Relaxed structures from a DFT study of a vacancy of W in free-standing monolayer WS2 (2H) under 2% biaxial compression

They can include metastable forms and reference structures, such as a clean host or a free molecule. Learned potentials proposed many of the starting structures, and made any amorphous part.

A slab (S72W35, charge -1, net moment 5 μB), relaxed in r2SCAN+rVV10:
107
Lattice="18.6395 0 0 -9.3197 16.1423 0 0 0 19" pbc="T T F"
S 3.093 1.785 7.92
S 6.209 1.79 7.915
S 9.319 1.791 7.916
S 12.429 1.791 7.917
S 15.544 1.786 7.922
S -1.546 4.484 7.907
S 1.543 4.483 7.906
S 4.655 4.481 7.914
S 7.765 4.482 7.916
S 10.874 4.482 7.917
S 13.982 4.482 7.917
S -3.106 7.173 7.916
S -0.001 7.176 7.915
S 3.104 7.172 7.915
S 6.212 7.174 7.915
S 9.32 7.175 7.916
S 12.427 7.175 7.916
S -4.661 9.867 7.916
S -1.554 9.864 7.915
S 1.552 9.864 7.915
S 4.659 9.866 7.915
S 7.765 9.868 7.915
S 10.872 9.868 7.916
S -6.21 12.562 7.908
S -3.105 12.553 7.915
S 0 12.554 7.915
S 3.104 12.553 7.915
S 6.208 12.562 7.907
S 9.319 12.569 7.921
S -4.664 15.237 7.907
S -1.555 15.244 7.916
S 1.555 15.244 7.917
S 4.663 15.237 7.908
S -0.001 1.728 7.976
S -7.824 15.277 7.977
S 7.823 15.279 7.977
W -1.55 2.7 9.5
W 1.548 2.7 9.499
W 4.655 2.687 9.499
W 7.764 2.687 9.5
W 10.874 2.688 9.501
W 13.983 2.688 9.501
W -3.102 5.379 9.5
W -0.001 5.382 9.5
W 3.1 5.377 9.498
W 6.21 5.379 9.498
W 9.319 5.38 9.5
W 12.428 5.38 9.501
W -4.66 8.072 9.5
W -1.554 8.072 9.5
W 1.552 8.071 9.499
W 4.658 8.071 9.499
W 7.765 8.072 9.499
W 10.873 8.073 9.5
W -6.213 10.768 9.5
W -3.106 10.761 9.5
W -0.001 10.761 9.5
W 3.105 10.76 9.5
W 6.211 10.766 9.5
W 9.318 10.766 9.5
W -1.553 13.45 9.5
W 1.552 13.45 9.501
W 7.754 13.45 9.5
W -7.757 13.45 9.5
W -4.659 13.45 9.499
W 4.657 13.45 9.5
W -6.207 16.132 9.499
W -3.112 16.137 9.5
W 0 16.14 9.501
W 3.111 16.138 9.501
W 6.205 16.133 9.5
S 0 1.727 11.022
S -7.825 15.279 11.022
S 7.823 15.277 11.023
S 3.093 1.786 11.077
S 6.209 1.79 11.083
S 9.318 1.792 11.084
S 12.429 1.791 11.085
S 15.545 1.785 11.079
S -1.546 4.484 11.093
S 1.544 4.483 11.092
S 4.655 4.481 11.082
S 7.764 4.482 11.082
S 10.873 4.483 11.084
S 13.982 4.482 11.085
S -3.106 7.173 11.085
S 0 7.176 11.085
S 3.105 7.171 11.083
S 6.211 7.174 11.083
S 9.319 7.175 11.083
S 12.426 7.175 11.085
S -4.661 9.867 11.084
S -1.554 9.864 11.085
S 1.553 9.863 11.085
S 4.66 9.865 11.083
S 7.765 9.867 11.083
S 10.872 9.869 11.084
S -6.21 12.563 11.093
S -3.105 12.553 11.085
S 0 12.554 11.085
S 3.104 12.552 11.085
S 6.208 12.561 11.092
S 9.318 12.569 11.079
S -4.665 15.237 11.092
S -1.556 15.244 11.084
S 1.555 15.244 11.085
S 4.664 15.237 11.094

A slab (S72W35, charge -1, net moment 1 μB), relaxed in HSE06:
107
Lattice="18.5744 0 0 -9.2872 16.0859 0 0 0 19" pbc="T T F"
S 0 1.838 7.839
S 3.099 1.79 7.834
S -7.691 15.164 7.829
S 15.523 1.73 7.939
S 6.206 1.79 7.863
S 9.302 1.789 7.886
S 12.404 1.779 7.905
S -1.554 4.49 7.874
S 1.554 4.5 7.856
S 4.652 4.48 7.863
S 7.751 4.475 7.879
S 10.845 4.466 7.892
S 13.94 4.45 7.894
S 12.382 7.148 7.89
S -3.098 7.153 7.882
S 0 7.164 7.872
S 3.099 7.162 7.875
S 6.2 7.161 7.886
S 9.29 7.158 7.891
S -4.641 9.826 7.881
S -1.546 9.831 7.88
S 1.547 9.834 7.886
S 4.639 9.832 7.897
S 10.824 9.846 7.892
S 7.742 9.851 7.904
S -6.174 12.493 7.87
S -3.082 12.504 7.87
S 0.003 12.509 7.886
S 3.087 12.506 7.904
S 6.165 12.505 7.932
S 9.259 12.576 7.934
S -4.612 15.182 7.853
S -1.535 15.189 7.874
S 1.548 15.187 7.897
S 4.627 15.173 7.933
S 7.733 15.188 8.024
W 6.202 0 9.443
W 1.544 2.685 9.403
W 4.644 2.681 9.43
W 0.001 5.377 9.445
W 3.102 5.371 9.445
W -4.63 13.398 9.442
W -7.685 13.458 9.448
W -6.191 16.081 9.4
W 9.284 -0.001 9.466
W -1.474 2.701 9.455
W 7.744 2.683 9.455
W 10.845 2.68 9.473
W 13.956 2.67 9.484
W -3.097 5.37 9.464
W 6.196 5.364 9.455
W 9.293 5.365 9.466
W 12.391 5.359 9.471
W -4.641 8.044 9.465
W -1.546 8.046 9.46
W 1.547 8.044 9.46
W 4.642 8.04 9.467
W 7.743 8.051 9.473
W 10.837 8.052 9.47
W -6.186 10.719 9.462
W -3.092 10.724 9.459
W -0.004 10.722 9.466
W 3.084 10.716 9.479
W 6.178 10.71 9.49
W 9.29 10.751 9.482
W -1.547 13.404 9.459
W 1.536 13.399 9.479
W 4.611 13.386 9.508
W 7.674 13.42 9.535
W 6.173 16.022 9.539
W 3.077 16.081 9.49
S -7.774 15.216 10.942
S 0.005 1.753 10.952
S 3.077 1.776 10.986
S 6.183 1.789 11.022
S 9.283 1.791 11.044
S -1.536 4.489 11.033
S 1.552 4.46 11.009
S 4.641 4.46 11.023
S 7.739 4.468 11.038
S 10.839 4.47 11.049
S 0.002 7.148 11.038
S 3.092 7.14 11.039
S 6.193 7.144 11.044
S -3.092 7.154 11.044
S 9.291 7.152 11.048
S 12.386 7.152 11.047
S -4.638 9.832 11.043
S -1.551 9.829 11.044
S -6.169 12.513 11.03
S -3.096 12.514 11.036
S 9.305 12.566 11.046
S -4.65 15.2 11.006
S -1.558 15.194 11.038
S 12.392 1.791 11.061
S 15.534 1.775 11.051
S 13.944 4.466 11.053
S 1.535 9.819 11.051
S 4.628 9.81 11.061
S 7.748 9.836 11.06
S 10.84 9.844 11.051
S -0.016 12.506 11.05
S 3.061 12.491 11.074
S 6.143 12.469 11.09
S 1.523 15.189 11.061
S 4.582 15.171 11.091
S 7.605 15.114 11.171

A slab (S72W35, charge -1, net moment 3 μB), relaxed in HSE06:
107
Lattice="18.5744 0 0 -9.2872 16.0859 0 0 0 19" pbc="T T F"
S 0.047 1.812 7.948
S 3.096 1.799 7.923
S 6.198 1.788 7.918
S 9.302 1.783 7.92
S 12.417 1.775 7.923
S 13.959 4.444 7.924
S -1.529 4.487 7.923
S 1.562 4.505 7.913
S 4.653 4.474 7.917
S 7.752 4.464 7.918
S 10.855 4.457 7.921
S 6.198 7.146 7.918
S 9.298 7.141 7.919
S 12.394 7.139 7.92
S -3.094 7.154 7.92
S 0 7.166 7.916
S 3.098 7.16 7.915
S -4.654 9.839 7.92
S -1.558 9.839 7.918
S 1.539 9.834 7.916
S 4.635 9.822 7.916
S 7.739 9.821 7.918
S 10.837 9.827 7.919
S -6.214 12.535 7.917
S -3.113 12.52 7.92
S -0.013 12.514 7.917
S 3.08 12.501 7.916
S 6.164 12.48 7.914
S 9.276 12.508 7.924
S 7.73 15.138 7.945
S -4.672 15.199 7.915
S -1.559 15.196 7.919
S 1.543 15.187 7.92
S 4.631 15.166 7.923
S 15.562 1.737 7.952
S -7.858 15.265 7.997
W 3.079 0.017 9.499
W 6.178 0.002 9.498
W -1.453 2.699 9.503
W 1.57 2.727 9.501
W 4.653 2.688 9.498
W 7.751 2.677 9.497
W 10.859 2.67 9.499
W 13.978 2.653 9.502
W 12.405 5.347 9.499
W -3.085 5.366 9.501
W 0.011 5.388 9.5
W 3.108 5.382 9.498
W 6.202 5.361 9.497
W 9.303 5.354 9.497
W -4.642 8.047 9.499
W 4.645 8.042 9.497
W 7.746 8.035 9.497
W 10.845 8.036 9.498
W -1.549 8.054 9.499
W 1.548 8.053 9.498
W -3.106 10.732 9.498
W -0.01 10.729 9.498
W 3.086 10.718 9.498
W 6.179 10.703 9.499
W 9.286 10.715 9.499
W 12.373 10.736 9.499
W -4.664 13.417 9.499
W -1.56 13.409 9.498
W 1.537 13.399 9.499
W 4.624 13.382 9.501
W 7.708 13.364 9.501
W 10.809 13.417 9.501
W 6.218 15.992 9.504
W -0.003 16.083 9.498
W 3.094 16.074 9.501
S -7.856 15.265 11.004
S 15.562 1.738 11.054
S 0.049 1.815 11.059
S 3.1 1.799 11.076
S 6.198 1.788 11.077
S 9.301 1.784 11.076
S 12.414 1.775 11.078
S 13.957 4.446 11.078
S -1.529 4.489 11.08
S 1.564 4.507 11.087
S 4.654 4.475 11.078
S 7.752 4.464 11.076
S 10.854 4.458 11.076
S 6.198 7.146 11.076
S 9.297 7.141 11.076
S 12.393 7.139 11.077
S -3.094 7.156 11.079
S 0.001 7.168 11.082
S 3.099 7.161 11.08
S -4.653 9.839 11.077
S -1.558 9.839 11.079
S 1.538 9.835 11.08
S 4.634 9.821 11.081
S 7.739 9.819 11.078
S 10.837 9.825 11.078
S -6.213 12.534 11.082
S -3.112 12.52 11.077
S -0.014 12.514 11.079
S 3.078 12.499 11.082
S 6.164 12.477 11.086
S 9.277 12.506 11.077
S 7.733 15.136 11.059
S -4.67 15.199 11.082
S -1.56 15.195 11.077
S 1.541 15.186 11.079
S 4.629 15.164 11.082

A slab (S72W35, charge -1, net moment 5 μB), relaxed in HSE06:
107
Lattice="18.5744 0 0 -9.2872 16.0859 0 0 0 19" pbc="T T F"
S 3.083 1.78 7.926
S 6.188 1.785 7.92
S 9.287 1.786 7.921
S 12.386 1.785 7.922
S 15.49 1.781 7.928
S -1.54 4.468 7.914
S 1.538 4.467 7.913
S 4.64 4.467 7.92
S 7.738 4.467 7.921
S 10.836 4.467 7.922
S 13.934 4.467 7.922
S -3.095 7.148 7.921
S 3.094 7.147 7.92
S 6.19 7.15 7.92
S -0.001 7.151 7.92
S 9.287 7.151 7.921
S 12.384 7.15 7.921
S -4.645 9.832 7.921
S -1.548 9.83 7.92
S 1.547 9.83 7.92
S 4.644 9.832 7.92
S 7.738 9.834 7.92
S 10.835 9.834 7.921
S -6.189 12.519 7.912
S -3.094 12.51 7.919
S 0 12.51 7.92
S 3.094 12.51 7.92
S 6.187 12.519 7.913
S 9.287 12.525 7.926
S -4.648 15.185 7.912
S -1.549 15.191 7.92
S 1.55 15.191 7.921
S 4.648 15.185 7.914
S -0.001 1.717 7.984
S -7.8 15.227 7.982
S 7.8 15.228 7.983
W 9.287 -0.002 9.5
W -1.545 2.689 9.501
W 1.544 2.689 9.5
W 4.639 2.678 9.499
W 7.738 2.679 9.5
W 10.836 2.679 9.5
W 13.934 2.679 9.501
W -3.091 5.36 9.501
W 0 5.363 9.501
W 3.09 5.36 9.5
W 6.189 5.361 9.499
W 9.287 5.362 9.5
W 12.385 5.362 9.501
W -4.643 8.044 9.5
W -1.548 8.044 9.5
W 1.547 8.044 9.5
W 4.642 8.043 9.499
W 7.738 8.045 9.499
W 10.836 8.046 9.5
W -6.191 10.73 9.5
W -3.095 10.724 9.5
W 0 10.724 9.5
W 3.094 10.723 9.5
W 6.19 10.73 9.5
W 9.286 10.729 9.5
W -7.731 13.404 9.499
W -4.643 13.404 9.499
W -1.547 13.404 9.499
W 1.547 13.404 9.5
W 4.642 13.404 9.5
W 7.73 13.404 9.5
W -6.186 16.079 9.499
W -3.1 16.082 9.499
W 3.1 16.082 9.501
W 6.186 16.079 9.501
S 0 1.717 11.019
S -7.801 15.228 11.016
S 7.8 15.227 11.018
S 3.084 1.78 11.073
S 6.188 1.785 11.078
S 9.287 1.786 11.079
S 12.385 1.785 11.08
S 15.49 1.78 11.075
S -1.54 4.468 11.088
S 1.539 4.468 11.088
S 4.64 4.466 11.078
S 7.738 4.467 11.078
S 10.836 4.468 11.079
S 13.934 4.467 11.08
S -3.095 7.149 11.08
S 3.094 7.147 11.079
S 6.19 7.149 11.079
S 0 7.151 11.08
S 9.287 7.151 11.078
S 12.383 7.15 11.079
S -4.645 9.833 11.079
S -1.548 9.831 11.08
S 1.547 9.83 11.08
S 4.644 9.832 11.079
S 7.738 9.834 11.079
S 10.835 9.835 11.079
S -6.188 12.52 11.087
S -3.095 12.511 11.079
S -0.001 12.511 11.08
S 3.094 12.51 11.08
S 6.187 12.519 11.087
S 9.287 12.525 11.073
S -4.649 15.185 11.086
S -1.55 15.191 11.079
S 1.55 15.191 11.08
S 4.648 15.185 11.088

A slab (S72W35, charge -1, net moment 1 μB), relaxed in HSE06:
107
Lattice="18.5744 0 0 -9.2872 16.0859 0 0 0 19" pbc="T T F"
S 3.088 1.794 7.909
S 6.201 1.791 7.915
S 9.3 1.789 7.929
S 12.406 1.784 7.943
S -1.545 4.481 7.94
S 1.55 4.484 7.929
S 4.648 4.474 7.919
S 7.749 4.472 7.923
S 10.847 4.465 7.932
S 13.946 4.451 7.94
S -3.092 7.148 7.93
S 12.388 7.144 7.929
S 0.002 7.154 7.927
S 3.096 7.153 7.923
S 6.197 7.154 7.925
S 9.292 7.153 7.926
S -4.635 9.823 7.919
S -1.544 9.827 7.923
S 1.544 9.827 7.927
S 4.634 9.823 7.927
S 7.742 9.843 7.926
S 10.832 9.84 7.919
S -6.165 12.493 7.902
S -3.081 12.504 7.912
S 0 12.506 7.925
S 3.078 12.501 7.931
S 6.151 12.49 7.938
S 9.27 12.567 7.938
S -7.69 15.17 7.874
S -4.616 15.189 7.903
S -1.537 15.19 7.918
S 1.543 15.188 7.932
S 4.614 15.175 7.949
S 15.534 1.745 7.982
S 0.002 1.784 7.972
S 7.684 15.159 7.974
W 6.204 0 9.492
W 9.285 -0.001 9.508
W -1.471 2.701 9.533
W 1.547 2.685 9.501
W 4.646 2.68 9.492
W 7.745 2.683 9.501
W 10.846 2.679 9.514
W 13.958 2.669 9.527
W -3.096 5.369 9.517
W 0.003 5.377 9.512
W 3.103 5.371 9.503
W 6.198 5.364 9.501
W 9.295 5.365 9.506
W 12.393 5.358 9.513
W -4.64 8.044 9.506
W -1.545 8.046 9.509
W 1.548 8.044 9.508
W 4.643 8.04 9.506
W 7.745 8.051 9.504
W 10.838 8.051 9.503
W -6.184 10.719 9.493
W -3.091 10.723 9.5
W -0.003 10.721 9.508
W 3.085 10.715 9.512
W 6.179 10.708 9.511
W 9.292 10.75 9.498
W -4.629 13.399 9.483
W -1.546 13.403 9.501
W 1.536 13.398 9.513
W 4.611 13.385 9.523
W 7.674 13.418 9.515
W -7.685 13.459 9.469
W 6.172 16.018 9.547
W -6.19 16.08 9.463
W 3.077 16.08 9.521
S 9.296 12.573 11.05
S -7.774 15.215 10.983
S 0.01 1.811 11.085
S 3.091 1.771 11.06
S 6.192 1.787 11.075
S 9.288 1.789 11.087
S 12.393 1.786 11.099
S 15.527 1.757 11.092
S -1.542 4.499 11.1
S 1.56 4.478 11.083
S 4.649 4.464 11.078
S 7.744 4.47 11.082
S 10.84 4.47 11.089
S 13.942 4.464 11.098
S 3.099 7.148 11.088
S 6.199 7.15 11.083
S -3.095 7.159 11.091
S 0.003 7.158 11.093
S 9.293 7.156 11.083
S 12.384 7.154 11.086
S -4.641 9.834 11.08
S -1.551 9.832 11.088
S 1.541 9.825 11.092
S 4.635 9.817 11.092
S 7.751 9.843 11.082
S 10.835 9.848 11.077
S -6.177 12.513 11.061
S -3.096 12.513 11.078
S -0.011 12.507 11.09
S 3.071 12.494 11.101
S 6.157 12.48 11.097
S 7.644 15.135 11.126
S -4.642 15.192 11.057
S -1.553 15.191 11.082
S 1.529 15.186 11.096
S 4.592 15.166 11.109

A slab (S72W35, charge -2), relaxed in r2SCAN+rVV10:
107
Lattice="18.6395 0 0 -9.3197 16.1423 0 0 0 19" pbc="T T F"
S 3.091 1.781 7.927
S 6.213 1.789 7.922
S 9.326 1.791 7.92
S 12.45 1.786 7.917
S -0.008 1.868 7.915
S -1.552 4.54 7.904
S 1.559 4.5 7.927
S 4.661 4.476 7.921
S 7.771 4.48 7.92
S 10.883 4.478 7.92
S 13.998 4.467 7.917
S -3.108 7.191 7.916
S 0.003 7.197 7.91
S 3.109 7.179 7.914
S 6.218 7.172 7.919
S 9.325 7.172 7.92
S 12.432 7.17 7.92
S -4.66 9.871 7.919
S -1.557 9.874 7.916
S 1.548 9.867 7.915
S 4.657 9.86 7.914
S 7.774 9.868 7.922
S 10.877 9.867 7.922
S 3.088 12.54 7.911
S 6.2 12.541 7.927
S -6.215 12.557 7.93
S -3.112 12.558 7.921
S -0.01 12.554 7.916
S 9.323 12.575 7.926
S -4.663 15.246 7.93
S -1.559 15.242 7.919
S 1.538 15.238 7.916
S 4.612 15.216 7.904
S 7.695 15.214 7.913
S 15.613 1.746 7.955
S -7.826 15.28 8.005
W 1.564 2.693 9.503
W 4.657 2.679 9.507
W 7.77 2.687 9.504
W 10.889 2.682 9.501
W 14.015 2.67 9.497
W -1.455 2.76 9.494
W -3.106 5.4 9.499
W -0.004 5.416 9.499
W 3.112 5.394 9.502
W 6.216 5.377 9.503
W 9.327 5.376 9.503
W 12.441 5.371 9.501
W -4.658 8.079 9.503
W -1.551 8.085 9.501
W 1.555 8.08 9.501
W 4.66 8.071 9.502
W 7.771 8.07 9.503
W 10.878 8.07 9.504
W 6.204 10.75 9.502
W -6.208 10.758 9.508
W -3.107 10.766 9.506
W -0.004 10.764 9.503
W 3.1 10.755 9.501
W 9.328 10.77 9.507
W -1.557 13.45 9.506
W 1.542 13.443 9.502
W 4.627 13.437 9.499
W 7.768 13.441 9.501
W -7.759 13.488 9.519
W -4.657 13.45 9.512
W 6.201 16.022 9.495
W -6.241 16.119 9.519
W -3.101 16.139 9.508
W -0.006 16.137 9.503
W 3.09 16.132 9.499
S 15.616 1.745 11.035
S 3.09 1.791 11.091
S 6.216 1.792 11.091
S 9.329 1.791 11.085
S 12.453 1.786 11.081
S -0.009 1.857 11.07
S -1.551 4.534 11.091
S 1.556 4.502 11.075
S 4.661 4.48 11.086
S 7.772 4.481 11.086
S 10.885 4.477 11.083
S 13.999 4.464 11.081
S -3.106 7.188 11.086
S 0.003 7.195 11.09
S 3.108 7.18 11.088
S 6.217 7.172 11.085
S 9.325 7.171 11.086
S 12.433 7.167 11.085
S -4.658 9.867 11.092
S -1.554 9.871 11.091
S 1.549 9.866 11.088
S 4.656 9.86 11.089
S 7.77 9.866 11.086
S 10.876 9.864 11.091
S -6.209 12.549 11.096
S 3.09 12.541 11.091
S 6.199 12.544 11.075
S -3.107 12.555 11.094
S -0.006 12.553 11.091
S 9.313 12.572 11.09
S -4.653 15.245 11.096
S -1.554 15.242 11.092
S 1.542 15.238 11.086
S 4.617 15.218 11.092
S 7.707 15.221 11.069
S -7.79 15.259 11.071

A slab (S72W35, charge -2, net moment 2 μB), relaxed in r2SCAN+rVV10:
107
Lattice="18.6395 0 0 -9.3197 16.1423 0 0 0 19" pbc="T T F"
S -0.002 1.841 7.913
S 3.07 1.765 7.934
S 6.204 1.788 7.917
S 9.319 1.792 7.917
S 12.433 1.79 7.915
S 15.564 1.771 7.925
S -1.557 4.513 7.906
S 1.556 4.51 7.908
S 4.655 4.474 7.913
S 7.765 4.481 7.916
S 10.874 4.482 7.917
S 13.984 4.478 7.913
S -3.107 7.183 7.911
S 0 7.19 7.906
S 3.107 7.181 7.909
S 6.215 7.174 7.916
S 9.32 7.177 7.918
S 12.425 7.175 7.917
S -4.654 9.862 7.916
S -1.551 9.867 7.912
S 1.551 9.867 7.911
S 4.655 9.862 7.913
S 7.771 9.875 7.92
S 10.87 9.875 7.921
S -6.191 12.541 7.925
S -3.095 12.548 7.916
S 3.095 12.548 7.912
S 6.193 12.54 7.919
S 0 12.552 7.914
S 9.323 12.601 7.943
S -4.636 15.231 7.922
S -1.547 15.24 7.916
S 1.547 15.24 7.914
S 4.635 15.231 7.915
S 7.733 15.226 7.934
S -7.745 15.232 7.965
W -1.516 2.715 9.486
W 1.51 2.714 9.49
W 4.644 2.68 9.499
W 7.762 2.687 9.5
W 10.877 2.687 9.499
W 13.994 2.681 9.496
W -3.109 5.394 9.495
W 0 5.404 9.491
W 3.109 5.393 9.495
W 6.209 5.377 9.498
W 9.32 5.38 9.5
W 12.43 5.378 9.499
W -4.656 8.072 9.5
W -1.552 8.077 9.497
W 1.552 8.077 9.496
W 4.657 8.071 9.498
W 7.767 8.075 9.5
W 10.873 8.076 9.502
W -6.201 10.75 9.505
W -3.098 10.757 9.502
W 0.001 10.76 9.5
W 3.1 10.758 9.5
W 6.202 10.751 9.502
W 9.32 10.78 9.506
W -4.636 13.438 9.508
W -1.546 13.446 9.503
W 1.548 13.446 9.501
W 4.639 13.439 9.501
W -7.719 13.472 9.515
W 7.724 13.476 9.505
W -6.208 16.091 9.511
W -3.091 16.136 9.503
W 0.001 16.138 9.501
W 3.093 16.136 9.5
W 6.21 16.096 9.496
S -0.001 1.815 11.04
S 3.065 1.776 11.065
S 6.203 1.792 11.084
S 9.32 1.793 11.083
S 12.437 1.792 11.082
S 15.571 1.774 11.06
S -1.553 4.506 11.075
S 1.552 4.507 11.075
S 4.652 4.476 11.08
S 7.764 4.482 11.082
S 10.875 4.482 11.082
S 13.987 4.476 11.08
S -3.104 7.178 11.084
S 0.001 7.184 11.083
S 3.105 7.178 11.082
S 6.212 7.172 11.081
S 9.319 7.175 11.083
S 12.427 7.172 11.083
S -4.651 9.858 11.089
S -1.548 9.863 11.087
S 1.551 9.863 11.086
S 4.653 9.859 11.086
S 7.768 9.871 11.086
S 10.871 9.871 11.088
S -6.185 12.534 11.094
S -3.09 12.545 11.093
S 0.002 12.55 11.088
S 3.095 12.547 11.089
S 6.19 12.539 11.086
S 9.318 12.597 11.075
S -7.717 15.217 11.089
S -4.629 15.232 11.092
S -1.544 15.24 11.089
S 1.549 15.241 11.087
S 4.639 15.235 11.084
S 7.737 15.228 11.063

A slab (S72W35, charge -2, net moment 4 μB), relaxed in r2SCAN+rVV10:
107
Lattice="18.6395 0 0 -9.3197 16.1423 0 0 0 19" pbc="T T F"
S 3.105 1.796 7.924
S 6.218 1.794 7.916
S 9.327 1.793 7.917
S 12.441 1.788 7.916
S 15.57 1.765 7.928
S -1.535 4.472 7.913
S 1.555 4.493 7.908
S 4.664 4.487 7.916
S 7.773 4.486 7.917
S 10.883 4.483 7.918
S 13.995 4.473 7.918
S -3.103 7.169 7.917
S -0.001 7.175 7.915
S 3.105 7.175 7.915
S 6.217 7.178 7.917
S 9.326 7.179 7.917
S 12.432 7.175 7.917
S -4.664 9.871 7.917
S -1.558 9.863 7.915
S 1.545 9.862 7.914
S 4.651 9.861 7.914
S 7.768 9.873 7.916
S 10.872 9.878 7.917
S 3.091 12.546 7.911
S 6.192 12.542 7.913
S -6.218 12.578 7.909
S -3.11 12.556 7.915
S -0.008 12.551 7.914
S 9.311 12.589 7.926
S -4.661 15.243 7.906
S -1.556 15.245 7.916
S 1.548 15.24 7.914
S 4.646 15.231 7.915
S 7.739 15.218 7.909
S 0.04 1.735 7.964
S -7.83 15.317 7.979
W -1.514 2.679 9.5
W 1.558 2.714 9.502
W 4.667 2.694 9.501
W 7.773 2.69 9.5
W 10.884 2.687 9.5
W 14.001 2.677 9.5
W -3.092 5.373 9.5
W 0.006 5.383 9.501
W 3.108 5.386 9.501
W 6.218 5.384 9.5
W 9.328 5.383 9.5
W 12.439 5.378 9.5
W -4.656 8.073 9.5
W -1.553 8.071 9.5
W 1.55 8.072 9.5
W 4.657 8.071 9.5
W 7.77 8.078 9.5
W 10.878 8.079 9.5
W -6.215 10.778 9.5
W -3.109 10.763 9.5
W -0.007 10.759 9.5
W 3.096 10.756 9.5
W 6.2 10.754 9.499
W 9.318 10.778 9.499
W 1.543 13.445 9.5
W 4.64 13.438 9.499
W -7.762 13.482 9.499
W -4.661 13.457 9.5
W -1.557 13.45 9.5
W 7.732 13.464 9.497
W -6.198 16.138 9.5
W -3.108 16.141 9.5
W -0.001 16.139 9.5
W 3.099 16.132 9.499
W 6.22 16.101 9.497
S 0.04 1.738 11.042
S -7.83 15.317 11.021
S 3.107 1.795 11.078
S 6.218 1.794 11.084
S 9.327 1.793 11.083
S 12.441 1.787 11.082
S 15.569 1.763 11.07
S -1.535 4.472 11.089
S 1.556 4.494 11.094
S 4.665 4.488 11.085
S 7.774 4.486 11.083
S 10.883 4.482 11.082
S 13.995 4.472 11.082
S -3.103 7.169 11.084
S -0.001 7.176 11.086
S 3.106 7.176 11.085
S 6.217 7.179 11.083
S 9.326 7.179 11.082
S 12.431 7.175 11.083
S -4.665 9.871 11.083
S -1.558 9.864 11.086
S 1.546 9.862 11.086
S 4.652 9.861 11.085
S 7.768 9.874 11.083
S 10.872 9.878 11.082
S 3.092 12.547 11.087
S 6.193 12.543 11.083
S -6.219 12.578 11.09
S -3.111 12.556 11.085
S -0.008 12.552 11.086
S 9.31 12.59 11.071
S -4.66 15.243 11.094
S -1.556 15.245 11.084
S 1.548 15.24 11.085
S 4.647 15.231 11.082
S 7.745 15.221 11.08

A slab (S72W35, charge -2), relaxed in HSE06:
107
Lattice="18.5744 0 0 -9.2872 16.0859 0 0 0 19" pbc="T T F"
S 3.079 1.776 7.933
S 6.191 1.783 7.927
S 9.293 1.785 7.925
S 12.406 1.781 7.922
S -0.011 1.868 7.926
S -1.546 4.527 7.911
S 1.553 4.484 7.935
S 4.644 4.46 7.928
S 7.744 4.464 7.925
S 10.845 4.462 7.925
S 13.948 4.452 7.923
S 6.196 7.146 7.925
S 9.293 7.146 7.925
S 12.388 7.145 7.925
S -3.097 7.166 7.922
S 0.004 7.172 7.917
S 3.099 7.154 7.921
S -4.644 9.836 7.923
S -1.551 9.839 7.921
S 1.543 9.832 7.92
S 4.641 9.825 7.92
S 7.746 9.832 7.926
S 10.839 9.831 7.926
S -6.193 12.512 7.933
S -3.102 12.515 7.926
S -0.01 12.51 7.92
S 3.077 12.496 7.915
S 6.179 12.497 7.931
S 9.29 12.529 7.929
S -4.645 15.193 7.934
S -1.554 15.189 7.924
S 1.532 15.185 7.921
S 4.593 15.161 7.908
S 7.661 15.158 7.916
S 15.561 1.741 7.962
S -7.798 15.226 8.015
W 1.561 2.686 9.507
W 4.642 2.669 9.508
W 7.743 2.678 9.505
W 10.85 2.673 9.501
W 13.965 2.661 9.498
W -1.452 2.756 9.498
W -3.097 5.382 9.501
W -0.004 5.399 9.502
W 3.101 5.376 9.504
W 6.195 5.358 9.504
W 9.294 5.358 9.503
W 12.397 5.352 9.501
W 4.644 8.042 9.503
W 7.744 8.041 9.503
W 10.84 8.041 9.504
W -4.642 8.051 9.503
W -1.546 8.057 9.502
W 1.55 8.052 9.502
W -6.187 10.72 9.507
W -3.096 10.728 9.505
W -0.004 10.726 9.503
W 3.089 10.717 9.501
W 6.183 10.712 9.502
W 9.297 10.731 9.506
W -7.733 13.439 9.518
W -4.641 13.403 9.512
W -1.552 13.403 9.505
W 1.537 13.396 9.501
W 4.61 13.39 9.499
W 7.743 13.391 9.5
W 6.175 15.965 9.494
W -6.218 16.062 9.52
W -3.09 16.084 9.508
W -0.006 16.081 9.503
W 3.078 16.076 9.499
S 15.561 1.738 11.031
S 3.079 1.785 11.089
S 6.195 1.785 11.087
S 9.296 1.785 11.081
S 12.409 1.78 11.077
S -0.011 1.864 11.073
S 13.949 4.449 11.077
S -1.547 4.523 11.09
S 1.551 4.488 11.073
S 4.645 4.464 11.082
S 7.745 4.466 11.083
S 10.846 4.461 11.079
S 6.195 7.147 11.081
S 9.292 7.146 11.082
S 12.389 7.142 11.081
S -3.096 7.164 11.082
S 0.003 7.172 11.087
S 3.098 7.155 11.085
S -4.642 9.833 11.087
S -1.549 9.837 11.086
S 1.544 9.833 11.084
S 4.64 9.826 11.084
S 7.744 9.831 11.081
S 10.838 9.829 11.086
S -6.188 12.504 11.091
S -3.096 12.511 11.089
S -0.006 12.509 11.086
S 3.079 12.497 11.086
S 6.178 12.5 11.069
S 9.28 12.526 11.086
S -7.762 15.204 11.06
S -4.635 15.192 11.092
S -1.548 15.189 11.087
S 1.536 15.185 11.082
S 4.598 15.163 11.087
S 7.675 15.168 11.061
